Relaxed structures from a DFT study of Si on Al's site at the threading edge (a-type) dislocation in AlN (P63mc)

They can include metastable forms and reference structures, such as a clean host or a free molecule. Learned potentials proposed many of the starting structures, and made any amorphous part.

The defect in the dipole's cell (Al339N340Si, charge +1), relaxed in r2SCAN:
680
Lattice="26.4386 0 -0.0002 1.6211 26.9622 -0.0001 0 0 9.9566" pbc="T T T"
Al 23.698 13.534 0.006
Al 20.745 13.592 0.008
Al 25.128 16.358 0
Al 19.397 16.566 0.004
Al 21.109 19.146 0.015
Al 18.117 19.406 0.005
Al 19.869 22.121 0.096
N 22.245 16.185 1.74
N 9 9.065 1.817
N 23.624 18.94 1.837
N 22.148 0.147 1.899
N 18.881 0.21 1.9
N 25.442 0.231 1.897
N 2.334 0.403 1.895
N 15.553 0.405 1.897
N 5.659 0.583 1.896
N 12.239 0.591 1.898
N 8.952 0.671 1.898
N 20.544 2.829 1.894
N 23.774 2.822 1.894
N 0.604 2.914 1.895
N 17.295 2.924 1.896
N 3.921 3.083 1.895
N 13.987 3.109 1.897
N 7.282 3.298 1.898
N 10.634 3.317 1.899
N 18.992 5.535 1.893
N 22.171 5.481 1.891
N 25.356 5.508 1.891
N 2.139 5.624 1.895
N 15.785 5.667 1.897
N 5.432 5.839 1.902
N 12.496 5.892 1.904
N 8.985 6.253 1.929
N 20.66 8.199 1.885
N 23.723 8.176 1.884
N 17.623 8.315 1.885
N 26.779 8.255 1.882
N 3.345 8.436 1.878
N 14.643 8.507 1.88
N 6.23 8.723 1.854
N 11.778 8.786 1.853
N 22.207 10.881 1.879
N 25.194 10.916 1.875
N 19.232 10.986 1.88
N 1.705 11.091 1.876
N 16.302 11.192 1.882
N 4.609 11.347 1.87
N 13.398 11.415 1.87
N 7.501 11.613 1.854
N 10.496 11.636 1.854
N 20.751 13.627 1.875
N 23.697 13.562 1.869
N 26.618 13.741 1.876
N 17.856 13.886 1.888
N 3.082 13.998 1.875
N 14.934 14.083 1.878
N 6.005 14.224 1.868
N 9 14.313 1.866
N 11.999 14.261 1.869
N 25.115 16.359 1.866
N 19.414 16.575 1.89
N 1.551 16.653 1.875
N 16.477 16.759 1.881
N 4.49 16.864 1.873
N 13.518 16.915 1.877
N 7.487 16.978 1.873
N 10.511 16.994 1.874
N 21.069 19.214 1.88
N 26.381 19.294 1.872
N 18.101 19.419 1.884
N 2.886 19.495 1.876
N 5.915 19.622 1.878
N 15.105 19.564 1.884
N 8.985 19.678 1.879
N 12.058 19.657 1.881
N 24.015 21.753 1.901
N 20.019 21.99 1.875
N 27.361 22.021 1.893
N 4.164 22.198 1.889
N 16.87 22.155 1.894
N 7.363 22.305 1.887
N 10.539 22.335 1.888
N 13.704 22.282 1.89
N 22.11 24.419 1.911
N 25.464 24.493 1.903
N 2.38 24.696 1.895
N 18.725 24.681 1.9
N 5.682 24.867 1.893
N 15.428 24.854 1.896
N 8.941 24.967 1.893
N 12.177 24.963 1.894
Al 22.251 17.907 2.449
Al 18.905 2.023 2.474
Al 22.155 1.961 2.473
Al 25.424 2.034 2.474
Al 2.295 2.196 2.474
Al 15.604 2.203 2.474
Al 5.631 2.385 2.474
Al 12.277 2.398 2.474
Al 8.959 2.486 2.474
Al 20.57 4.628 2.476
Al 23.768 4.62 2.476
Al 0.552 4.707 2.476
Al 17.36 4.724 2.477
Al 3.823 4.87 2.479
Al 14.097 4.901 2.478
Al 7.172 5.083 2.502
Al 10.733 5.114 2.494
Al 19.103 7.33 2.481
Al 22.186 7.273 2.48
Al 25.278 7.301 2.48
Al 1.911 7.414 2.481
Al 16.055 7.461 2.482
Al 4.917 7.605 2.482
Al 13.076 7.656 2.482
Al 7.759 7.914 2.484
Al 10.27 7.957 2.491
Al 20.689 9.983 2.483
Al 23.713 9.958 2.482
Al 26.723 10.042 2.479
Al 17.702 10.109 2.482
Al 3.244 10.23 2.477
Al 14.767 10.307 2.478
Al 6.146 10.501 2.47
Al 11.871 10.557 2.472
Al 9.005 10.763 2.469
Al 22.209 12.645 2.49
Al 25.209 12.684 2.484
Al 19.23 12.764 2.488
Al 1.71 12.879 2.477
Al 16.324 12.992 2.48
Al 4.614 13.134 2.473
Al 13.409 13.2 2.475
Al 7.524 13.363 2.474
Al 10.487 13.385 2.474
Al 23.732 15.306 2.472
Al 20.723 15.383 2.475
Al 26.642 15.518 2.48
Al 17.87 15.689 2.486
Al 3.089 15.791 2.474
Al 14.945 15.875 2.478
Al 6.02 15.998 2.474
Al 11.993 16.034 2.476
Al 9.003 16.082 2.474
Al 25.097 18.126 2.478
Al 1.484 18.449 2.476
Al 19.516 18.402 2.486
Al 4.438 18.649 2.474
Al 16.555 18.555 2.48
Al 13.553 18.7 2.476
Al 7.464 18.759 2.473
Al 10.515 18.775 2.474
Al 22.652 20.463 2.451
Al 25.826 21.029 2.459
Al 18.427 21.198 2.46
Al 2.609 21.267 2.466
Al 5.797 21.404 2.469
Al 12.105 21.444 2.472
Al 15.247 21.351 2.472
Al 8.959 21.463 2.471
Al 23.818 23.576 2.467
Al 20.351 23.707 2.463
Al 27.202 23.805 2.469
Al 17.027 23.946 2.468
Al 4.074 23.983 2.47
Al 7.333 24.095 2.471
Al 10.555 24.127 2.472
Al 13.773 24.075 2.472
Al 22.126 26.263 2.471
Al 25.432 26.311 2.471
Al 2.328 26.489 2.472
Al 18.794 26.471 2.471
Al 5.652 26.661 2.471
Al 15.478 26.653 2.472
Al 8.941 26.768 2.472
Al 12.199 26.765 2.472
N 7.726 7.832 4.339
N 10.3 7.858 4.34
N 9.008 10.733 4.326
N 7.534 13.344 4.349
N 10.483 13.365 4.35
N 23.72 15.293 4.337
N 20.723 15.362 4.345
N 22.24 17.839 4.3
N 25.086 18.097 4.343
N 18.903 2.043 4.386
N 22.156 1.979 4.385
N 25.426 2.059 4.384
N 2.296 2.226 4.384
N 15.603 2.228 4.385
N 5.637 2.414 4.388
N 12.275 2.422 4.389
N 8.961 2.509 4.389
N 20.571 4.641 4.38
N 23.767 4.635 4.38
N 0.549 4.726 4.38
N 17.365 4.738 4.382
N 3.82 4.894 4.384
N 14.104 4.92 4.386
N 7.196 5.122 4.391
N 10.726 5.141 4.393
N 19.109 7.329 4.373
N 22.186 7.277 4.373
N 25.273 7.304 4.372
N 1.898 7.409 4.368
N 16.072 7.45 4.37
N 4.887 7.583 4.361
N 13.111 7.628 4.362
N 20.688 9.978 4.371
N 23.713 9.956 4.369
N 26.727 10.033 4.366
N 17.698 10.094 4.37
N 3.249 10.213 4.364
N 14.766 10.287 4.367
N 6.151 10.475 4.352
N 11.87 10.527 4.352
N 22.206 12.642 4.373
N 19.221 12.748 4.371
N 25.214 12.675 4.366
N 1.722 12.861 4.364
N 16.316 12.972 4.371
N 4.628 13.114 4.361
N 13.4 13.18 4.363
N 26.645 15.501 4.363
N 17.869 15.667 4.376
N 3.097 15.771 4.364
N 14.941 15.857 4.369
N 6.028 15.984 4.36
N 11.988 16.021 4.362
N 9.004 16.071 4.359
N 1.471 18.429 4.365
N 19.512 18.365 4.378
N 16.562 18.54 4.377
N 4.433 18.639 4.368
N 13.556 18.692 4.372
N 7.463 18.755 4.367
N 10.515 18.771 4.369
N 22.616 20.514 4.389
N 25.795 21.032 4.393
N 18.41 21.19 4.378
N 2.592 21.272 4.383
N 5.79 21.412 4.378
N 12.109 21.448 4.378
N 15.254 21.351 4.382
N 8.958 21.47 4.376
N 23.814 23.591 4.398
N 20.352 23.76 4.384
N 27.196 23.827 4.387
N 4.071 24.005 4.383
N 17.031 23.963 4.389
N 7.334 24.113 4.381
N 10.558 24.141 4.381
N 13.777 24.089 4.384
N 22.124 26.28 4.393
N 25.433 26.334 4.388
N 2.329 26.519 4.385
N 18.793 26.501 4.386
N 5.655 26.69 4.385
N 15.477 26.676 4.387
N 8.944 26.79 4.385
N 12.2 26.786 4.385
Al 5.423 5.848 4.939
Al 12.511 5.898 4.936
Al 8.992 6.308 4.859
Al 9.003 9.005 4.938
Al 23.58 18.913 4.949
Al 18.879 0.24 4.962
Al 22.151 0.174 4.961
Al 25.449 0.263 4.961
Al 2.338 0.436 4.961
Al 15.547 0.437 4.963
Al 5.662 0.61 4.96
Al 12.235 0.615 4.961
Al 8.952 0.692 4.959
Al 20.544 2.847 4.962
Al 23.777 2.842 4.961
Al 0.607 2.94 4.96
Al 17.293 2.947 4.96
Al 3.922 3.111 4.958
Al 13.987 3.134 4.958
Al 7.284 3.327 4.952
Al 10.633 3.341 4.952
Al 18.996 5.542 4.961
Al 22.172 5.489 4.962
Al 25.355 5.518 4.96
Al 2.133 5.636 4.956
Al 15.794 5.674 4.955
Al 20.66 8.19 4.967
Al 23.724 8.169 4.966
Al 26.78 8.246 4.965
Al 17.624 8.302 4.966
Al 3.342 8.421 4.963
Al 14.648 8.487 4.964
Al 6.235 8.69 4.953
Al 11.773 8.746 4.954
Al 22.206 10.862 4.973
Al 25.205 10.897 4.971
Al 19.22 10.962 4.972
Al 1.72 11.07 4.965
Al 16.289 11.167 4.966
Al 4.626 11.322 4.961
Al 13.384 11.389 4.963
Al 7.516 11.583 4.958
Al 10.487 11.606 4.959
Al 23.708 13.543 4.974
Al 20.734 13.603 4.975
Al 26.641 13.719 4.968
Al 17.834 13.857 4.969
Al 3.105 13.975 4.963
Al 14.915 14.059 4.967
Al 6.024 14.203 4.962
Al 11.985 14.24 4.964
Al 9.002 14.296 4.96
Al 22.241 16.165 4.969
Al 25.125 16.34 4.966
Al 19.399 16.543 4.968
Al 1.569 16.633 4.966
Al 16.461 16.741 4.973
Al 4.503 16.848 4.965
Al 13.506 16.9 4.968
Al 7.492 16.968 4.964
Al 10.507 16.984 4.965
Al 21.104 19.131 4.988
Al 26.356 19.274 4.971
Al 18.11 19.404 4.985
Al 2.875 19.485 4.969
Al 5.911 19.62 4.967
Al 15.104 19.555 4.973
Al 8.982 19.677 4.966
Al 12.055 19.654 4.968
Al 24.012 21.77 4.964
Al 27.355 22.039 4.965
Al 4.161 22.213 4.965
Al 16.857 22.173 4.975
Al 7.362 22.318 4.964
Al 10.538 22.345 4.965
Al 13.702 22.292 4.967
Al 22.116 24.454 4.968
Al 25.472 24.527 4.963
Al 2.383 24.727 4.964
Al 18.709 24.726 4.972
Al 5.684 24.892 4.963
Al 15.423 24.879 4.966
Al 8.942 24.987 4.962
Al 12.175 24.982 4.963
Al 19.881 22.113 5.071
N 6.23 8.723 6.833
N 11.778 8.786 6.831
N 9 9.065 6.795
N 4.609 11.346 6.848
N 13.397 11.415 6.849
N 7.501 11.613 6.833
N 10.496 11.636 6.832
N 6.006 14.224 6.846
N 9 14.313 6.844
N 11.999 14.261 6.847
N 22.244 16.186 6.822
N 25.115 16.352 6.848
N 23.62 18.934 6.814
N 22.148 0.147 6.878
N 18.881 0.21 6.879
N 25.442 0.231 6.876
N 2.334 0.403 6.873
N 15.553 0.405 6.875
N 5.659 0.583 6.874
N 12.239 0.591 6.876
N 8.952 0.671 6.876
N 20.544 2.829 6.873
N 23.774 2.822 6.872
N 0.604 2.914 6.873
N 17.295 2.924 6.875
N 3.921 3.083 6.874
N 13.988 3.109 6.875
N 7.282 3.298 6.877
N 10.634 3.317 6.878
N 18.992 5.535 6.871
N 22.171 5.481 6.869
N 25.356 5.508 6.87
N 2.139 5.624 6.873
N 15.784 5.667 6.876
N 5.432 5.839 6.88
N 12.496 5.892 6.883
N 8.986 6.253 6.907
N 20.66 8.198 6.863
N 23.723 8.175 6.862
N 17.623 8.315 6.863
N 26.779 8.254 6.861
N 3.345 8.435 6.856
N 14.642 8.507 6.858
N 22.207 10.881 6.858
N 25.195 10.915 6.857
N 19.232 10.985 6.861
N 1.706 11.09 6.855
N 16.302 11.191 6.86
N 20.747 13.633 6.861
N 23.7 13.569 6.856
N 26.621 13.738 6.852
N 17.852 13.884 6.863
N 3.082 13.998 6.853
N 14.932 14.082 6.856
N 19.411 16.566 6.872
N 1.552 16.653 6.856
N 16.474 16.76 6.863
N 4.491 16.864 6.853
N 13.517 16.915 6.856
N 7.488 16.979 6.851
N 10.511 16.994 6.852
N 21.073 19.202 6.869
N 26.382 19.295 6.851
N 18.099 19.419 6.864
N 2.887 19.496 6.855
N 5.915 19.623 6.857
N 15.104 19.564 6.863
N 8.985 19.678 6.858
N 12.058 19.657 6.86
N 24.016 21.753 6.887
N 20.024 21.987 6.853
N 27.361 22.021 6.872
N 4.164 22.198 6.867
N 16.871 22.154 6.872
N 7.363 22.305 6.866
N 10.539 22.335 6.866
N 13.704 22.283 6.868
N 22.11 24.418 6.889
N 25.464 24.493 6.883
N 2.38 24.696 6.874
N 18.725 24.679 6.879
N 5.682 24.867 6.871
N 15.428 24.854 6.874
N 8.941 24.967 6.871
N 12.177 24.963 6.872
Al 6.146 10.501 7.449
Al 11.87 10.556 7.45
Al 9.005 10.763 7.447
Al 23.718 15.315 7.447
Al 20.734 15.391 7.449
Al 22.256 17.894 7.432
Al 25.098 18.122 7.443
Al 22.649 20.454 7.41
Al 25.826 21.028 7.437
Al 18.429 21.197 7.436
Al 2.609 21.267 7.445
Al 5.797 21.404 7.448
Al 15.248 21.351 7.45
Al 8.959 21.463 7.45
Al 23.817 23.575 7.446
Al 20.352 23.705 7.44
Al 27.202 23.805 7.447
Al 17.027 23.945 7.446
Al 4.074 23.983 7.448
Al 7.333 24.095 7.449
Al 22.126 26.262 7.449
Al 25.432 26.311 7.449
Al 18.795 26.47 7.449
Al 5.652 26.661 7.45
Al 8.941 26.768 7.45
Al 18.905 2.023 7.452
Al 22.155 1.961 7.452
Al 25.424 2.034 7.452
Al 2.295 2.196 7.452
Al 15.604 2.203 7.452
Al 5.631 2.385 7.453
Al 12.277 2.398 7.452
Al 8.959 2.486 7.452
Al 20.57 4.628 7.454
Al 23.768 4.62 7.454
Al 0.552 4.707 7.455
Al 17.36 4.724 7.455
Al 3.823 4.87 7.457
Al 14.097 4.901 7.457
Al 7.172 5.083 7.48
Al 10.734 5.114 7.472
Al 19.103 7.33 7.459
Al 22.186 7.273 7.458
Al 25.278 7.301 7.458
Al 1.912 7.413 7.46
Al 16.055 7.46 7.46
Al 4.917 7.605 7.461
Al 13.076 7.656 7.46
Al 7.759 7.914 7.463
Al 10.27 7.957 7.469
Al 20.69 9.983 7.461
Al 23.712 9.958 7.459
Al 26.724 10.042 7.458
Al 17.701 10.109 7.46
Al 3.244 10.23 7.454
Al 14.766 10.307 7.455
Al 22.208 12.648 7.458
Al 25.21 12.686 7.455
Al 19.228 12.765 7.459
Al 1.711 12.878 7.454
Al 16.322 12.991 7.456
Al 4.615 13.134 7.451
Al 13.408 13.2 7.453
Al 7.524 13.363 7.452
Al 10.487 13.385 7.453
Al 26.642 15.515 7.451
Al 17.87 15.685 7.455
Al 3.09 15.79 7.452
Al 14.944 15.874 7.456
Al 6.02 15.998 7.453
Al 11.992 16.034 7.454
Al 9.003 16.082 7.453
Al 1.484 18.449 7.454
Al 19.514 18.395 7.454
Al 4.439 18.649 7.453
Al 16.555 18.555 7.459
Al 13.553 18.701 7.455
Al 7.464 18.759 7.452
Al 10.514 18.775 7.453
Al 12.105 21.444 7.451
Al 10.555 24.127 7.45
Al 13.773 24.075 7.45
Al 2.328 26.489 7.45
Al 15.478 26.653 7.45
Al 12.199 26.765 7.45
N 25.273 7.305 9.35
N 1.897 7.411 9.347
N 16.073 7.451 9.349
N 4.887 7.583 9.339
N 13.111 7.628 9.34
N 7.726 7.832 9.317
N 10.3 7.858 9.319
N 20.687 9.981 9.349
N 23.713 9.959 9.347
N 26.725 10.038 9.345
N 17.7 10.099 9.348
N 3.248 10.214 9.342
N 14.767 10.287 9.345
N 6.151 10.475 9.331
N 11.87 10.527 9.33
N 9.008 10.733 9.304
N 22.206 12.645 9.343
N 25.205 12.692 9.341
N 19.229 12.765 9.346
N 1.719 12.863 9.343
N 16.319 12.973 9.349
N 4.627 13.114 9.339
N 13.401 13.18 9.341
N 7.534 13.344 9.328
N 10.483 13.366 9.328
N 26.622 15.498 9.337
N 3.09 15.769 9.342
N 14.949 15.855 9.348
N 6.025 15.983 9.338
N 11.991 16.02 9.341
N 9.005 16.071 9.337
N 22.25 17.772 9.34
N 25.081 18.098 9.312
N 1.468 18.426 9.344
N 19.53 18.369 9.35
N 4.432 18.638 9.346
N 7.462 18.755 9.346
N 10.516 18.77 9.347
N 18.903 2.043 9.364
N 22.156 1.979 9.364
N 25.425 2.059 9.362
N 2.296 2.226 9.362
N 15.603 2.229 9.364
N 5.637 2.414 9.367
N 12.276 2.423 9.368
N 8.961 2.509 9.368
N 20.571 4.641 9.359
N 23.767 4.636 9.358
N 0.548 4.727 9.358
N 17.365 4.739 9.36
N 3.82 4.894 9.362
N 14.104 4.92 9.364
N 7.196 5.122 9.37
N 10.726 5.141 9.371
N 19.109 7.33 9.351
N 22.186 7.279 9.351
N 23.643 15.339 9.366
N 20.802 15.406 9.373
N 17.896 15.665 9.351
N 16.571 18.538 9.356
N 13.559 18.691 9.35
N 22.61 20.468 9.354
N 25.792 21.029 9.371
N 18.409 21.19 9.355
N 2.591 21.271 9.362
N 15.255 21.35 9.36
N 5.789 21.412 9.356
N 12.109 21.448 9.356
N 8.958 21.47 9.354
N 23.808 23.583 9.376
N 20.351 23.761 9.361
N 27.195 23.826 9.365
N 4.071 24.004 9.361
N 17.031 23.962 9.367
N 7.333 24.113 9.359
N 10.558 24.141 9.359
N 13.777 24.089 9.362
N 22.124 26.279 9.372
N 25.432 26.332 9.367
N 2.329 26.518 9.363
N 18.793 26.503 9.363
N 5.655 26.689 9.363
N 15.477 26.676 9.365
N 8.944 26.79 9.363
N 12.2 26.786 9.364
Al 8.992 6.308 9.838
Al 18.879 0.241 9.941
Al 22.151 0.174 9.94
Al 25.448 0.262 9.939
Al 2.338 0.435 9.94
Al 15.546 0.438 9.942
Al 5.662 0.61 9.938
Al 12.235 0.615 9.939
Al 8.952 0.692 9.937
Al 20.544 2.848 9.94
Al 23.777 2.843 9.939
Al 0.607 2.94 9.938
Al 17.293 2.947 9.938
Al 3.922 3.111 9.936
Al 13.987 3.134 9.936
Al 7.284 3.327 9.93
Al 10.633 3.341 9.93
Al 18.996 5.543 9.939
Al 22.172 5.49 9.94
Al 25.354 5.519 9.938
Al 2.132 5.636 9.934
Al 15.794 5.675 9.933
Al 5.423 5.848 9.918
Al 12.511 5.898 9.915
Al 20.66 8.192 9.945
Al 23.725 8.171 9.945
Al 26.779 8.249 9.943
Al 17.624 8.304 9.944
Al 3.342 8.421 9.942
Al 14.648 8.487 9.942
Al 6.235 8.69 9.931
Al 11.773 8.746 9.932
Al 9.003 9.005 9.917
Al 25.203 10.904 9.947
Al 19.222 10.968 9.949
Al 1.721 11.071 9.944
Al 16.289 11.167 9.946
Al 4.627 11.322 9.939
Al 13.384 11.388 9.941
Al 7.516 11.583 9.936
Al 10.487 11.606 9.937
Al 3.104 13.973 9.942
Al 14.916 14.057 9.946
Al 6.024 14.202 9.94
Al 11.986 14.24 9.942
Al 9.002 14.296 9.939
Si 22.24 16.175 9.945
Al 1.562 16.63 9.942
Al 16.471 16.738 9.949
Al 4.5 16.846 9.943
Al 13.51 16.898 9.946
Al 7.491 16.967 9.942
Al 10.508 16.983 9.943
Al 23.593 18.914 9.943
Al 26.356 19.273 9.948
Al 2.873 19.483 9.948
Al 5.91 19.619 9.945
Al 8.983 19.676 9.944
Al 12.057 19.653 9.946
Al 24.01 21.76 9.938
Al 27.354 22.038 9.944
Al 4.16 22.213 9.943
Al 7.362 22.317 9.942
Al 10.538 22.344 9.943
Al 13.702 22.292 9.946
Al 22.114 24.453 9.947
Al 25.47 24.524 9.942
Al 2.382 24.727 9.942
Al 5.684 24.892 9.941
Al 15.422 24.879 9.944
Al 8.942 24.987 9.941
Al 12.175 24.982 9.941
Al 22.206 10.862 9.951
Al 26.64 13.719 9.951
Al 17.834 13.857 9.952
Al 15.108 19.553 9.951
Al 16.855 22.173 9.953
Al 18.707 24.728 9.95
